Relaxed structures from a DFT study of these cases:
- the etch reaction MgCl2(s) + Hhfac(g) → MgCl(hfac)(g) + HCl(g) of bulk MgCl2 (R-3m)
- a top Mg atom (originally bonded to 5 Cl) carrying 1 hfac (the surface has 1 Cl fewer) on MgCl2(10-14)
- the reaction Mg* + Cl* + Hhfac(g) → Mg(hfac)* + HCl(g) at a top Mg atom (originally bonded to 5 Cl) on MgCl2(10-14)
- the reaction Mg(hfac)* + Cl* → Mg vacancy + MgCl(hfac)(g) at a top Mg atom (originally bonded to 5 Cl) on MgCl2(10-14)
- the reaction Mg* + 2 Cl* → Mg vacancy + MgCl2(g) at a top Mg atom (originally bonded to 5 Cl) on MgCl2(10-14)
- the reaction Mg* + 2 Cl* + Hhfac(g) → Mg vacancy + MgCl(hfac)(g) + HCl(g) at a top Mg atom (originally bonded to 5 Cl) on MgCl2(10-14)

They can include metastable forms and reference structures, such as a clean host or a free molecule. Learned potentials proposed many of the starting structures, and made any amorphous part.

A slab (C5Cl47F6HMg24O2), relaxed in r2SCAN+rVV10 with the first 18 atoms held:
85
Lattice="13.0282 0 0 -5.1109 11.9838 0 0 0 27.5" pbc="T T F"
Cl 9.892 1.832 6.002
Cl 6.869 3.83 6.003
Cl 3.846 5.826 6.003
Cl 0.823 7.823 6.002
Cl -2.2 9.82 6
Cl 7.805 11.818 6
Cl 5.068 1.102 6.438
Cl 2.045 3.099 6.439
Cl -0.978 5.096 6.438
Cl 9.027 7.093 6.437
Cl 6.004 9.091 6.437
Cl 2.981 11.088 6.437
Mg 7.574 1.609 6.532
Mg 4.551 3.606 6.533
Mg 1.528 5.603 6.533
Mg -1.496 7.6 6.531
Mg 8.51 9.597 6.531
Mg 5.486 11.595 6.531
Mg 4.965 0.94 8.92
Mg 1.936 2.931 8.914
Mg -1.09 4.934 8.923
Mg 8.913 6.922 8.923
Cl 3.44 8.497 8.941
Mg 5.895 8.926 8.919
Mg 2.876 10.927 8.918
Cl 2.503 0.511 8.99
Cl 7.444 1.393 8.961
Cl -0.522 2.508 9.007
Cl 4.413 3.387 8.953
Cl 9.496 4.49 9.012
Cl 1.383 5.384 8.953
Cl 6.463 6.501 8.969
Cl -1.647 7.385 8.953
Cl 8.361 9.385 8.959
Cl 0.42 10.505 8.964
Cl 5.346 11.382 8.963
Cl 4.923 0.852 11.43
Cl 1.909 2.863 11.418
Cl -1.13 4.88 11.439
Cl 3.93 5.924 11.412
Cl 8.845 6.859 11.427
Cl 0.865 7.951 11.401
Mg 3.345 8.366 11.439
Cl 5.802 8.821 11.437
Cl 2.816 10.805 11.429
Mg 2.463 0.447 11.51
Mg -0.548 2.464 11.519
Cl 6.983 3.954 11.469
Mg 9.448 4.425 11.539
Mg 6.404 6.399 11.491
Cl -2.117 9.984 11.473
Mg 0.363 10.413 11.478
Cl 7.879 11.977 11.572
Cl 10.061 1.985 11.741
Mg 3.772 5.668 13.832
Mg 0.72 7.68 13.82
Mg 6.884 3.734 13.897
Cl 3.178 8.174 13.906
Mg -2.196 9.825 13.902
Cl 2.441 0.35 13.99
Cl -0.44 2.411 14.001
Cl 9.307 4.471 13.999
Cl 6.244 6.256 13.968
Cl 0.29 10.239 13.962
Mg 7.805 11.925 14.004
Mg 10.108 2.068 14.304
Cl 1.444 5.455 14.349
Cl 7.717 1.547 14.415
Cl 4.551 3.473 14.389
Cl -1.584 7.561 14.399
Cl 8.52 9.697 14.486
O 10.982 0.112 14.869
F 5.633 9.468 14.861
C 5.383 11.559 15.938
C 5.45 10.028 16.05
O 10.201 2.458 16.274
F 4.32 9.539 16.584
F 6.46 9.664 16.859
C 9.97 0.223 17.03
C 9.948 1.628 17.158
H 4.516 11.608 17.861
C 9.544 2.181 18.541
F 9.744 3.488 18.623
F 8.24 1.932 18.754
F 10.24 1.578 19.519

A slab (C5Cl47F6HMg24O2), relaxed in r2SCAN+rVV10 with the first 18 atoms held:
85
Lattice="13.0282 0 0 -5.1109 11.9838 0 0 0 27.5" pbc="T T F"
Cl 9.892 1.832 6.002
Cl 6.869 3.83 6.003
Cl 3.846 5.826 6.003
Cl 0.823 7.823 6.002
Cl -2.2 9.82 6
Cl 7.805 11.818 6
Cl 5.068 1.102 6.438
Cl 2.045 3.099 6.439
Cl -0.978 5.096 6.438
Cl 9.027 7.093 6.437
Cl 6.004 9.091 6.437
Cl 2.981 11.088 6.437
Mg 7.574 1.609 6.532
Mg 4.551 3.606 6.533
Mg 1.528 5.603 6.533
Mg -1.496 7.6 6.531
Mg 8.51 9.597 6.531
Mg 5.486 11.595 6.531
Mg 4.963 0.94 8.918
Mg 1.941 2.937 8.92
Mg -1.087 4.928 8.913
Mg 8.914 6.931 8.922
Mg 5.889 8.919 8.922
Cl 0.416 10.494 8.942
Mg 2.872 10.923 8.92
Cl 2.508 0.518 8.964
Cl 7.434 1.395 8.964
Cl -0.521 2.508 8.991
Cl 4.421 3.39 8.962
Cl 9.482 4.505 9.007
Cl 1.39 5.384 8.952
Cl 6.473 6.488 9.011
Cl -1.641 7.381 8.951
Cl 3.44 8.499 8.969
Cl 8.358 9.382 8.952
Cl 5.338 11.382 8.959
Cl 4.904 0.818 11.429
Cl 1.9 2.85 11.43
Cl -1.114 4.861 11.417
Cl 8.875 6.878 11.438
Cl 0.907 7.922 11.412
Cl 5.822 8.857 11.427
Cl -2.158 9.949 11.401
Mg 0.322 10.363 11.439
Cl 2.778 10.818 11.437
Mg 2.45 0.426 11.479
Mg -0.56 2.445 11.51
Mg 9.457 4.461 11.519
Cl 3.96 5.951 11.47
Mg 6.425 6.422 11.539
Mg 3.38 8.397 11.49
Cl 7.887 11.982 11.474
Cl 9.967 1.991 11.573
Cl 7.038 3.982 11.742
Mg 0.748 7.665 13.831
Mg -2.304 9.678 13.82
Mg 3.861 5.733 13.897
Cl 0.155 10.171 13.906
Mg 7.809 11.825 13.903
Cl 2.378 0.253 13.962
Mg 9.893 1.941 14.006
Cl -0.58 2.349 13.991
Cl 9.565 4.41 14.001
Cl 6.284 6.47 13.998
Cl 3.221 8.254 13.968
Mg 7.085 4.066 14.305
Cl -1.58 7.452 14.35
Cl 4.694 3.546 14.419
Cl 1.528 5.471 14.39
Cl 8.421 9.559 14.4
Cl 5.498 11.698 14.493
O 7.96 2.112 14.869
F 2.609 11.469 14.861
C 7.472 1.575 15.938
C 7.535 0.044 16.05
O 7.179 4.458 16.275
F 1.292 11.54 16.581
F 3.432 11.66 16.86
C 6.947 2.223 17.031
C 6.926 3.628 17.158
H 6.602 1.624 17.862
C 6.545 4.177 18.549
F 6.62 5.499 18.593
F 5.287 3.808 18.849
F 7.354 3.669 19.494

A slab (C5Cl47F6HMg24O2), relaxed in r2SCAN+rVV10 with the first 18 atoms held:
85
Lattice="13.0282 0 0 -5.1109 11.9838 0 0 0 27.5" pbc="T T F"
Cl 9.892 1.832 6.002
Cl 6.869 3.83 6.003
Cl 3.846 5.826 6.003
Cl 0.823 7.823 6.002
Cl -2.2 9.82 6
Cl 7.805 11.818 6
Cl 5.068 1.102 6.438
Cl 2.045 3.099 6.439
Cl -0.978 5.096 6.438
Cl 9.027 7.093 6.437
Cl 6.004 9.091 6.437
Cl 2.981 11.088 6.437
Mg 7.574 1.609 6.532
Mg 4.551 3.606 6.533
Mg 1.528 5.603 6.533
Mg -1.496 7.6 6.531
Mg 8.51 9.597 6.531
Mg 5.486 11.595 6.531
Mg 4.963 0.941 8.919
Mg 1.941 2.938 8.921
Mg -1.087 4.928 8.913
Mg 8.914 6.931 8.923
Mg 5.889 8.919 8.923
Cl 0.416 10.495 8.941
Mg 2.872 10.923 8.92
Cl 2.508 0.519 8.964
Cl 7.434 1.395 8.964
Cl -0.521 2.508 8.99
Cl 4.421 3.39 8.961
Cl 9.482 4.504 9.005
Cl 1.389 5.384 8.952
Cl 6.473 6.488 9.01
Cl -1.641 7.38 8.951
Cl 3.44 8.5 8.969
Cl 8.357 9.382 8.952
Cl 5.338 11.382 8.959
Cl 4.904 0.818 11.43
Cl 1.898 2.85 11.43
Cl -1.117 4.859 11.418
Cl 8.874 6.876 11.438
Cl 0.906 7.923 11.409
Cl 5.821 8.856 11.427
Cl -2.158 9.949 11.399
Mg 0.321 10.364 11.44
Cl 2.778 10.818 11.438
Mg 2.45 0.427 11.479
Mg -0.561 2.444 11.511
Mg 9.455 4.458 11.518
Cl 3.958 5.952 11.465
Mg 6.423 6.421 11.539
Mg 3.38 8.397 11.491
Cl 7.887 11.981 11.471
Cl 9.966 1.988 11.574
Cl 7.037 3.981 11.738
Mg 0.745 7.661 13.828
Mg -2.305 9.672 13.817
Mg 3.857 5.727 13.892
Cl 0.152 10.168 13.907
Mg 7.809 11.82 13.9
Cl 2.376 0.251 13.962
Mg 9.893 1.937 14.009
Cl -0.583 2.345 13.992
Cl 9.56 4.403 14
Cl 6.279 6.465 13.998
Cl 3.218 8.25 13.966
Mg 7.079 4.065 14.303
Cl -1.583 7.446 14.34
Cl 4.686 3.534 14.388
Cl 1.523 5.465 14.377
Cl 8.42 9.554 14.395
Cl 5.498 11.691 14.48
O 7.955 2.107 14.879
F 2.617 11.459 14.861
C 7.442 1.564 15.931
C 7.536 0.036 16.048
O 7.149 4.438 16.27
F 1.308 11.508 16.586
F 3.446 11.683 16.855
C 6.872 2.204 17.009
C 6.847 3.606 17.14
H 6.499 1.597 17.819
F 5.565 5.196 18.327
C 6.445 4.209 18.501
F 7.53 4.714 19.105
F 5.899 3.301 19.322

A slab (C5Cl47F6HMg24O2), relaxed in r2SCAN+rVV10 with the first 18 atoms held:
85
Lattice="13.0282 0 0 -5.1109 11.9838 0 0 0 27.5" pbc="T T F"
Cl 9.892 1.832 6.002
Cl 6.869 3.83 6.003
Cl 3.846 5.826 6.003
Cl 0.823 7.823 6.002
Cl -2.2 9.82 6
Cl 7.805 11.818 6
Cl 5.068 1.102 6.438
Cl 2.045 3.099 6.439
Cl -0.978 5.096 6.438
Cl 9.027 7.093 6.437
Cl 6.004 9.091 6.437
Cl 2.981 11.088 6.437
Mg 7.574 1.609 6.532
Mg 4.551 3.606 6.533
Mg 1.528 5.603 6.533
Mg -1.496 7.6 6.531
Mg 8.51 9.597 6.531
Mg 5.486 11.595 6.531
Mg 4.958 0.936 8.919
Mg 1.923 2.919 8.929
Mg -1.094 4.916 8.928
Mg 8.916 6.925 8.912
Cl 3.445 8.507 8.945
Mg 5.898 8.936 8.911
Mg 2.88 10.932 8.913
Cl 2.499 0.503 8.983
Cl 7.437 1.396 8.959
Cl -0.532 2.487 9.011
Cl 4.398 3.382 8.958
Cl 9.488 4.493 8.98
Cl 1.375 5.368 8.961
Cl 6.461 6.515 8.954
Cl -1.64 7.373 8.955
Cl 8.367 9.387 8.955
Cl 0.433 10.503 8.958
Cl 5.351 11.39 8.961
Cl 4.907 0.844 11.43
Cl 6.945 3.993 11.415
Cl 3.923 5.953 11.417
Cl 8.851 6.851 11.412
Cl 0.912 7.944 11.421
Cl 5.816 8.84 11.424
Cl -2.071 9.951 11.409
Cl 2.826 10.819 11.427
Mg 2.457 0.405 11.503
Mg -0.599 2.391 11.534
Cl 1.869 2.818 11.455
Mg 9.416 4.429 11.498
Cl -1.157 4.834 11.45
Mg 6.399 6.427 11.469
Mg 3.371 8.391 11.451
Mg 0.381 10.409 11.472
Cl 9.962 1.99 11.648
Cl 7.903 11.928 11.595
Mg 6.755 3.761 13.829
Mg 3.774 5.726 13.84
Mg 0.782 7.713 13.846
Mg -2.204 9.659 13.821
Cl 2.491 0.202 14.032
Cl -0.688 2.212 13.989
Cl 9.219 4.47 14.01
Cl 6.241 6.262 13.953
Cl 3.272 8.236 13.951
Cl 0.283 10.202 13.953
Cl 7.489 1.53 14.144
Cl 8.488 9.387 14.07
Mg 8.014 11.734 14.081
Mg 9.822 2.128 14.183
Cl 4.456 3.506 14.376
Cl 1.466 5.49 14.364
Cl -1.518 7.462 14.403
O 6.854 11.701 15.633
O 9.972 1.644 16.033
C 6.717 11.561 16.872
F -4.08 10.81 17.075
C 10.031 1.196 17.193
F 7.377 9.319 17.234
C 7.704 10.581 17.536
C 10.887 0.205 17.681
F 7.79 1.373 17.891
F 9.003 3.163 18.02
C 9.02 1.834 18.167
H 5.745 11.948 18.73
F 7.737 10.691 18.868
F 9.284 1.561 19.452

A molecule (C5ClF6HMgO2), relaxed in r2SCAN+rVV10:
16
C5ClF6HMgO2
Mg -1.697 2.003 -0.087
Cl -3.105 3.666 -0.157
O -0.234 1.42 -1.216
C 0.499 0.411 -1.03
C 1.577 0.223 -2.11
F 1 0.111 -3.312
F 2.385 1.289 -2.132
F 2.328 -0.865 -1.905
C 0.425 -0.505 0.021
C -0.532 -0.374 1.027
C -0.571 -1.41 2.162
F -0.397 -0.799 3.339
F 0.376 -2.347 2.036
F -1.762 -2.02 2.178
O -1.412 0.523 1.131
H 1.12 -1.327 0.056
